Relaxed surfaces of TaCoB (P-62m)

Miller indices refer to the conventional cell with roughly a = 6.0 Å, c = 3.1 Å. A slab's termination, or an adsorbate's site, needn't be the most stable one. Unless it was free, the lattice is the bulk crystal's, which may come from another functional.

A (11-21) slab (30 B, 30 Co and 30 Ta atoms), relaxed in r2SCAN with the first 30 atoms held:
90
Lattice="8.7375 0 0 0 10.2854 0 0 0 24.7283" pbc="T T F"
B 4.702 0 10.717
Co 6.861 0 10.744
B 0.333 5.143 10.717
Co 2.492 5.143 10.744
B 1.508 1.714 11.806
B 5.877 3.428 11.806
B 5.877 6.857 11.806
B 1.508 8.571 11.806
Ta 7.882 2.114 12
Ta 3.513 3.029 12
Ta 3.513 7.256 12
Ta 7.882 8.172 12
Co 5.385 1.254 12.337
Co 1.016 3.889 12.337
Co 1.016 6.396 12.337
Co 5.385 9.032 12.337
Ta 3.043 0 12.507
Ta 7.412 5.143 12.507
Co 0.474 0 12.922
B 7.052 0 12.895
B 2.684 5.143 12.895
Co 4.843 5.143 12.922
B 3.859 1.714 13.984
B 8.228 3.428 13.984
B 8.228 6.857 13.984
B 3.859 8.571 13.984
Ta 1.495 2.114 14.178
Ta 5.864 3.029 14.178
Ta 5.864 7.256 14.178
Ta 1.495 8.172 14.178
B 5.55 1.741 7.558
B 1.181 3.402 7.558
B 1.181 6.883 7.558
B 5.55 8.545 7.558
Ta 3.187 2.216 7.731
Ta 7.555 2.926 7.731
Ta 7.555 7.359 7.731
Ta 3.187 8.069 7.731
Ta 7.072 0 8.091
Co 0.747 1.268 8.111
Co 5.116 3.875 8.111
Ta 2.703 5.143 8.091
Co 5.116 6.411 8.111
Co 0.747 9.017 8.111
B 2.402 0 8.369
B 6.771 5.143 8.369
Co 4.518 0 8.47
Co 0.149 5.143 8.47
B 7.877 1.703 9.649
B 3.508 3.44 9.649
B 3.508 6.845 9.649
B 7.877 8.583 9.649
Ta 5.514 2.097 9.864
Ta 1.145 3.046 9.864
Ta 1.145 7.239 9.864
Ta 5.514 8.189 9.864
Co 3.003 1.249 10.112
Co 7.372 3.894 10.112
Co 7.372 6.392 10.112
Co 3.003 9.036 10.112
Ta 0.707 0 10.324
Ta 5.075 5.143 10.324
Co 7.733 1.254 14.535
Co 3.364 3.888 14.535
Co 3.364 6.397 14.535
Co 7.733 9.031 14.535
Ta 5.38 0 14.714
Ta 1.011 5.143 14.714
Co 2.807 0 14.994
Co 7.176 5.143 14.994
B 0.626 0 15.063
B 4.995 5.143 15.063
B 6.189 1.757 16.312
Ta 3.784 2.08 16.336
Ta 8.153 3.063 16.336
B 1.82 3.385 16.312
B 1.82 6.9 16.312
Ta 8.153 7.223 16.336
Ta 3.784 8.206 16.336
B 6.189 8.528 16.312
Co 1.278 1.238 16.522
Co 5.647 3.905 16.522
Co 5.647 6.381 16.522
Co 1.278 9.047 16.522
Ta 7.659 0 16.816
Ta 3.29 5.143 16.816
B 2.836 0 17.095
Co 5.061 0 17.127
Co 0.692 5.143 17.127
B 7.205 5.143 17.095

A (20-21) slab (18 B, 18 Co and 18 Ta atoms, net moment 2 μB), relaxed in r2SCAN with the first 18 atoms held:
54
Lattice="5.9383 0 0 2.9691 8.2175 0 0 0 26.2877" pbc="T T F"
Co 4.491 6.249 11.461
B 5.938 1.604 12.13
Ta 4.718 3.676 12.107
Co 6.662 5.464 12.439
Co 3.693 1.315 12.489
B 5.938 7.499 12.464
Ta 8.379 7.499 12.464
Ta 1.749 3.103 12.821
B 2.969 5.176 12.798
Co 1.522 0.531 13.467
B 5.938 4.103 14.135
Ta 4.718 6.176 14.112
Co 6.662 7.964 14.444
B 2.969 1.781 14.469
Ta 5.41 1.781 14.469
Co 3.693 3.815 14.495
Ta 7.687 5.603 14.827
B 2.969 7.676 14.804
Co 4.505 1.367 7.669
B 2.899 4.863 8.201
Ta 7.789 6.956 8.17
B 5.993 2.586 8.45
Ta 2.411 2.522 8.543
Co 0.735 0.56 8.564
Co 6.733 4.614 8.624
B 2.929 0.147 8.652
Ta 4.655 6.322 8.77
Co 4.488 3.721 9.302
Ta 4.715 1.183 10.096
B 2.988 7.316 10.147
B 5.866 4.994 10.444
Co 6.666 6.985 10.441
Co 6.645 2.968 10.467
Ta 2.449 4.998 10.495
Ta 1.768 0.595 10.822
B 2.961 2.673 10.789
Co 1.521 3.025 15.474
Ta 1.759 0.454 16.107
B 5.941 6.601 16.147
Ta 5.422 4.276 16.436
Co 3.704 6.272 16.418
Co 3.707 2.279 16.465
B 2.918 4.262 16.477
B 5.948 1.954 16.794
Ta 7.683 8.087 16.944
Co 7.488 5.546 17.577
Ta 1.693 2.971 18.143
B 2.933 0.955 18.164
Co 3.778 4.682 18.298
Co 0.756 0.496 18.373
B 3.068 6.67 18.386
Ta 5.43 6.766 18.376
Ta 4.817 2.325 18.744
B 5.867 4.425 18.73

A (10-10) slab (18 B, 18 Co and 18 Ta atoms, net moment 0.7 μB), relaxed in r2SCAN with the first 22 atoms held:
54
Lattice="5.9383 0 0 0 6.4094 0 0 0 30.3281" pbc="T T F"
Co 3.693 1.602 12.593
Co 3.693 4.807 12.593
B 0 1.602 13.053
B 0 4.807 13.053
Ta 1.749 0 13.453
Ta 1.749 3.205 13.453
Ta 4.718 0 14.368
Ta 4.718 3.205 14.368
B 2.969 1.602 14.768
B 2.969 4.807 14.768
Co 0.724 1.602 15.228
Co 0.724 4.807 15.228
B 0 0 16.482
Ta 2.44 0 16.482
Co 4.491 1.602 16.482
B 0 3.205 16.482
Ta 2.44 3.205 16.482
Co 4.491 4.807 16.482
Co 0.724 1.602 17.735
Co 0.724 4.807 17.735
B 2.969 1.602 18.196
B 2.969 4.807 18.196
Co 0.781 1.602 7.461
B 3.013 1.602 8.091
B 3.128 4.807 8.198
Ta 4.7 0.038 8.301
Ta 4.7 3.167 8.301
Ta 1.73 3.244 9.122
Ta 1.73 6.37 9.122
B 5.894 1.602 9.645
B 5.886 4.807 9.625
Co 3.711 1.602 10.128
Co 3.739 4.807 10.18
B 2.945 0 11.285
Co 1.509 1.602 11.32
B 2.945 3.205 11.285
Ta 5.403 3.207 11.337
Co 1.509 4.807 11.332
Ta 5.403 6.408 11.337
Ta 4.723 0.009 18.582
Ta 4.723 3.196 18.582
Ta 1.759 0.014 19.544
Ta 1.759 3.191 19.544
B 5.915 1.602 19.906
B 5.919 4.807 19.896
Co 3.713 4.807 20.282
Co 3.766 1.602 20.451
Co 1.509 4.807 21.536
Co 1.557 1.602 21.644
Ta 5.401 3.226 21.558
B 2.997 3.252 21.594
B 2.997 6.362 21.594
Ta 5.401 6.388 21.558
Co 3.685 4.807 22.695

A (11-20) slab (24 B, 24 Co and 24 Ta atoms, net moment 0.6 μB), relaxed in r2SCAN with the first 26 atoms held:
72
Lattice="6.4094 0 0 0 10.2854 0 0 0 26.7766" pbc="T T F"
Co 1.602 0 11.217
Co 4.807 0 11.217
Ta 0 2.114 11.444
Ta 3.205 2.114 11.444
Ta 0 8.172 11.444
Ta 3.205 8.172 11.444
Ta 0 5.143 12.136
Ta 3.205 5.143 12.136
B 0 0 12.665
B 3.205 0 12.665
B 1.602 3.428 12.665
B 4.807 3.428 12.665
B 1.602 6.857 12.665
B 4.807 6.857 12.665
Co 1.602 1.254 13.388
Co 4.807 1.254 13.388
Co 1.602 9.032 13.388
Co 4.807 9.032 13.388
Co 1.602 5.143 14.186
Co 4.807 5.143 14.186
Ta 0 3.029 14.413
Ta 3.205 3.029 14.413
Ta 0 7.256 14.413
Ta 3.205 7.256 14.413
Ta 0 0 15.105
Ta 3.205 0 15.105
Co 1.602 1.235 7.573
Co 1.602 9.05 7.573
Co 1.602 5.143 8.206
Co 4.807 5.143 8.277
Ta 3.21 2.965 8.531
Ta 6.404 2.965 8.531
Ta 3.21 7.32 8.531
Ta 6.404 7.32 8.531
Ta 0.018 0 9.137
Ta 3.187 0 9.137
B 0.007 5.143 9.628
B 3.197 5.143 9.628
B 4.807 1.704 9.713
B 4.807 8.581 9.713
B 1.602 1.739 9.752
B 1.602 8.547 9.752
Co 1.602 3.882 10.399
Co 4.807 3.885 10.418
Co 1.602 6.403 10.399
Co 4.807 6.401 10.418
B 1.602 1.719 15.641
B 1.602 8.566 15.641
B 4.807 1.733 15.66
B 3.216 5.143 15.683
B 6.398 5.143 15.683
B 4.807 8.552 15.66
Co 1.602 3.917 16.244
Co 1.602 6.369 16.244
Co 4.807 3.885 16.327
Co 4.807 6.4 16.327
Co 4.807 0 17.029
Co 1.602 0 17.328
Ta 0.036 2.126 17.438
Ta 3.169 2.126 17.438
Ta 0.036 8.159 17.438
Ta 3.169 8.159 17.438
Ta 3.219 5.143 18.15
Ta 6.396 5.143 18.15
B 1.602 3.546 18.28
B 1.602 6.74 18.28
B 3.355 0 18.534
B 6.259 0 18.534
B 4.807 3.437 18.471
B 4.807 6.848 18.471
Co 4.807 1.274 19.141
Co 4.807 9.011 19.141

A (10-10) slab (18 B, 18 Co and 18 Ta atoms), relaxed in r2SCAN with the first 18 atoms held:
54
Lattice="5.9383 0 0 0 6.4094 0 0 0 29.0746" pbc="T T F"
B 2.969 0 12.593
Ta 5.41 0 12.593
Co 1.522 1.602 12.593
B 2.969 3.205 12.593
Ta 5.41 3.205 12.593
Co 1.522 4.807 12.593
Co 3.693 1.602 13.846
Co 3.693 4.807 13.846
B 0 1.602 14.307
B 0 4.807 14.307
Ta 1.749 0 14.706
Ta 1.749 3.205 14.706
Ta 4.718 0 15.622
Ta 4.718 3.205 15.622
B 2.969 1.602 16.021
B 2.969 4.807 16.021
Co 0.724 1.602 16.482
Co 0.724 4.807 16.482
Co 4.573 1.602 7.432
Co 4.574 4.807 7.432
B 0.134 0 7.627
B 0.134 3.204 7.627
Ta 2.464 3.205 7.564
Ta 2.464 6.409 7.564
Co 0.787 1.602 8.712
Co 0.787 4.807 8.712
B 2.944 1.602 9.184
B 2.944 4.807 9.185
Ta 4.72 0 9.52
Ta 4.72 3.205 9.52
Ta 1.747 0 10.501
Ta 1.747 3.205 10.501
B 5.929 1.602 10.864
B 5.929 4.807 10.864
Co 3.691 1.602 11.337
Co 3.69 4.807 11.337
Ta 2.431 0 17.744
Co 4.473 1.602 17.74
Ta 2.431 3.205 17.744
Co 4.473 4.807 17.74
B 5.917 0 17.779
B 5.917 3.205 17.779
Co 0.742 1.602 18.938
Co 0.742 4.807 18.938
B 2.908 1.602 19.447
B 2.908 4.807 19.447
Ta 4.698 0 19.947
Ta 4.698 3.205 19.947
Ta 1.731 0 20.798
Ta 1.731 3.205 20.798
B 0.054 1.602 20.973
B 0.054 4.807 20.973
Co 3.711 1.602 21.663
Co 3.711 4.807 21.663

A (11-20) slab (24 B, 24 Co and 24 Ta atoms, net moment 2.6 μB), relaxed in r2SCAN with the first 26 atoms held:
72
Lattice="6.4094 0 0 0 10.2854 0 0 0 25.9786" pbc="T T F"
Ta 0 0 11.338
Ta 3.205 0 11.338
B 1.602 1.714 11.867
B 4.807 1.714 11.867
B 0 5.143 11.867
B 3.205 5.143 11.867
B 1.602 8.571 11.867
B 4.807 8.571 11.867
Co 1.602 3.889 12.59
Co 4.807 3.889 12.59
Co 1.602 6.396 12.59
Co 4.807 6.396 12.59
Co 1.602 0 13.388
Co 4.807 0 13.388
Ta 0 2.114 13.616
Ta 3.205 2.114 13.616
Ta 0 8.172 13.616
Ta 3.205 8.172 13.616
Ta 0 5.143 14.307
Ta 3.205 5.143 14.307
B 0 0 14.836
B 3.205 0 14.836
B 1.602 3.428 14.836
B 4.807 3.428 14.836
B 1.602 6.857 14.836
B 4.807 6.857 14.836
Co 1.602 0 7.483
Co 4.807 0 7.48
Ta 3.212 2.162 7.756
Ta 6.403 2.162 7.756
Ta 3.212 8.123 7.756
Ta 6.403 8.123 7.756
Ta 0.01 5.143 8.381
Ta 3.194 5.143 8.381
B 0.006 0 8.833
B 3.199 0 8.833
B 1.602 3.431 8.937
B 4.807 3.445 8.927
B 4.807 6.841 8.927
B 1.602 6.854 8.937
Co 1.602 1.267 9.626
Co 4.807 1.264 9.617
Co 1.602 9.019 9.626
Co 4.807 9.021 9.617
Co 1.602 5.143 10.411
Co 4.807 5.143 10.395
Ta 0.001 3.04 10.653
Ta 3.204 3.04 10.653
Ta 0.001 7.245 10.653
Ta 3.204 7.245 10.653
Co 1.602 1.239 15.51
Co 4.807 1.239 15.51
Co 1.602 9.046 15.51
Co 4.807 9.046 15.51
Co 1.602 5.143 16.354
Co 4.807 5.143 16.354
Ta 0 3.024 16.611
Ta 3.205 3.024 16.611
Ta 0 7.261 16.611
Ta 3.205 7.261 16.611
Ta 0 0 17.346
Ta 3.205 0 17.346
B 1.602 1.689 17.629
B 4.807 1.689 17.629
B 1.602 8.596 17.629
B 4.807 8.596 17.629
B 0 5.143 17.9
B 3.205 5.143 17.9
Co 1.602 3.782 18.434
Co 4.807 3.783 18.435
Co 1.602 6.503 18.434
Co 4.807 6.503 18.435

A (10-11) slab (24 B, 24 Co and 24 Ta atoms, net moment 1.1 μB), relaxed in r2SCAN:
72
Lattice="5.9383 0 0 0 12.119 0 0 0 25.7793" pbc="T T F"
Ta 2.34 1.811 7.624
B 0.073 2.01 7.704
B 2.857 4.004 8.009
B 0.018 10.192 8.08
Co 3.771 9.807 8.315
Co 0.76 3.753 8.434
Ta 4.877 12.111 8.518
Co 4.458 2.596 8.731
Ta 1.845 6.042 8.661
Co 1.475 8.717 8.885
Ta 4.635 5.226 9.027
Ta 1.763 11.318 8.989
Co 0.72 1.569 9.637
B 5.91 7.122 9.637
Co 3.68 7.567 9.63
B 2.993 1.115 9.689
B 2.916 9.458 10.12
Ta 2.467 3.416 10.246
B 5.821 3.435 10.209
Ta 5.402 9.417 10.155
B 0.022 11.771 10.609
B 2.975 5.699 10.665
Co 0.725 5.265 10.798
Co 3.717 11.355 10.757
Ta 4.69 1.599 11.295
Ta 1.721 7.647 11.287
Co 1.524 10.314 11.487
Co 4.485 4.275 11.576
Ta 1.783 0.8 11.781
Ta 4.749 6.868 11.796
Co 3.687 9.208 12.125
Co 0.719 3.149 12.153
B 0.001 8.844 12.434
B 2.973 2.787 12.467
B 0.039 5.096 12.925
Ta 2.416 5.093 12.921
B 3.008 11.133 12.854
Ta 5.385 11.135 12.858
B 0.003 1.323 13.313
B 2.97 7.385 13.345
Co 3.688 0.961 13.627
Co 0.718 7.02 13.655
Ta 4.752 3.31 13.998
Ta 1.78 9.361 13.984
Co 1.516 11.954 14.203
Co 4.493 5.915 14.292
Ta 1.721 2.511 14.484
Ta 4.69 8.582 14.492
Co 0.748 4.874 15.022
Co 3.694 10.964 14.982
B 0.006 10.529 15.115
B 2.991 4.458 15.17
Ta 5.436 0.694 15.533
B 2.852 0.675 15.57
Ta 2.433 6.812 15.624
B 5.885 6.77 15.659
Co 3.689 2.54 16.143
B 0.023 2.995 16.09
Co 0.71 8.662 16.15
B 2.941 9.106 16.142
Ta 4.733 4.911 16.79
Ta 1.666 11.003 16.752
Co 4.444 7.511 16.894
Co 1.489 1.513 17.048
Ta 4.814 10.187 17.118
Co 3.729 0.357 17.346
Ta 1.908 4.118 17.261
Co 0.802 6.422 17.464
B 2.987 6.037 17.7
B 5.827 0.106 17.77
B 3.042 2.1 18.076
Ta 5.31 2.298 18.156

A (10-11) slab (24 B, 24 Co and 24 Ta atoms), relaxed in r2SCAN with the first 28 atoms held:
72
Lattice="5.9383 0 0 0 12.119 0 0 0 25.326" pbc="T T F"
Ta 1.749 5.961 10.834
Ta 4.718 12.02 10.834
Co 4.491 2.542 11.076
Co 1.522 8.602 11.076
Ta 4.718 5.183 11.319
Ta 1.749 11.243 11.319
Co 0.724 1.478 11.739
Co 3.693 7.538 11.739
B 2.969 1.087 11.983
B 0 7.147 11.983
B 0 3.39 12.436
Ta 2.44 3.39 12.436
B 2.969 9.449 12.436
Ta 5.41 9.449 12.436
B 2.969 5.692 12.89
B 0 11.752 12.89
Co 0.724 5.301 13.133
Co 3.693 11.361 13.133
Ta 4.718 1.596 13.554
Ta 1.749 7.655 13.554
Co 4.491 4.237 13.796
Co 1.522 10.297 13.796
Ta 1.749 0.819 14.038
Ta 4.718 6.878 14.038
Co 0.724 3.173 14.459
Co 3.693 9.233 14.459
B 2.969 2.782 14.703
B 0 8.842 14.703
B 2.963 2.468 7.643
B 5.932 8.528 7.643
Co 0.782 2.095 7.914
Co 3.751 8.154 7.914
Ta 1.856 4.361 8.188
Ta 4.825 10.421 8.188
Co 4.452 0.978 8.439
Co 1.483 7.038 8.439
Ta 4.697 3.557 8.594
Ta 1.728 9.616 8.594
Co 3.681 5.876 9.147
Co 0.712 11.936 9.147
B 5.924 5.466 9.2
B 2.955 11.525 9.2
Ta 2.429 1.675 9.72
B 5.887 1.71 9.708
Ta 5.398 7.734 9.72
B 2.918 7.77 9.708
B 2.979 4 10.197
B 0.01 10.059 10.197
Co 0.735 3.599 10.379
Co 3.704 9.658 10.379
Ta 2.448 5.08 15.096
B 5.877 5.057 15.133
B 2.908 11.117 15.133
Ta 5.417 11.139 15.096
B 0.02 1.352 15.633
B 2.989 7.412 15.633
Co 3.691 0.904 15.742
Co 0.721 6.964 15.742
Ta 4.694 3.28 16.323
Ta 1.725 9.34 16.323
Co 4.457 5.906 16.599
Co 1.488 11.965 16.599
Ta 1.875 2.477 16.785
Ta 4.844 8.537 16.785
Co 0.762 4.772 16.951
Co 3.731 10.832 16.951
B 2.905 4.517 17.324
B 5.875 10.576 17.324
B 3.023 0.479 17.654
Ta 5.306 0.636 17.705
B 0.053 6.538 17.654
Ta 2.337 6.696 17.705

A (0001) slab (12 B, 12 Co and 12 Ta atoms, net moment 1.3 μB), relaxed in r2SCAN with the first 18 atoms held:
36
Lattice="5.9383 0 0 -2.9691 5.1427 0 0 0 26.1164" pbc="T T F"
Co 4.491 0 10.655
Co 0.724 1.254 10.655
B 2.969 1.714 10.655
B 0 3.428 10.655
Co -2.245 3.889 10.655
B 0 0 12.257
Ta 2.44 0 12.257
Ta -1.22 2.114 12.257
Ta 1.749 3.029 12.257
Co 4.491 0 13.859
Co 0.724 1.254 13.859
B 2.969 1.714 13.859
B 0 3.428 13.859
Co -2.245 3.889 13.859
B 0 0 15.462
Ta 2.44 0 15.462
Ta -1.22 2.114 15.462
Ta 1.749 3.029 15.462
Co 4.323 0 7.517
Co 0.808 1.399 7.517
Co -2.161 3.744 7.517
B 2.969 1.714 7.612
B 0 3.428 7.612
B 0 0 8.88
Ta 2.398 0 9.038
Ta -1.199 2.077 9.038
Ta 1.77 3.066 9.038
Co 4.47 0 17.084
Co 0.734 1.272 17.084
B 2.969 1.714 17.102
B 0 3.428 17.102
Co -2.235 3.871 17.084
B 0 0 18.576
Ta 2.364 0 18.622
Ta -1.182 2.048 18.622
Ta 1.787 3.095 18.622
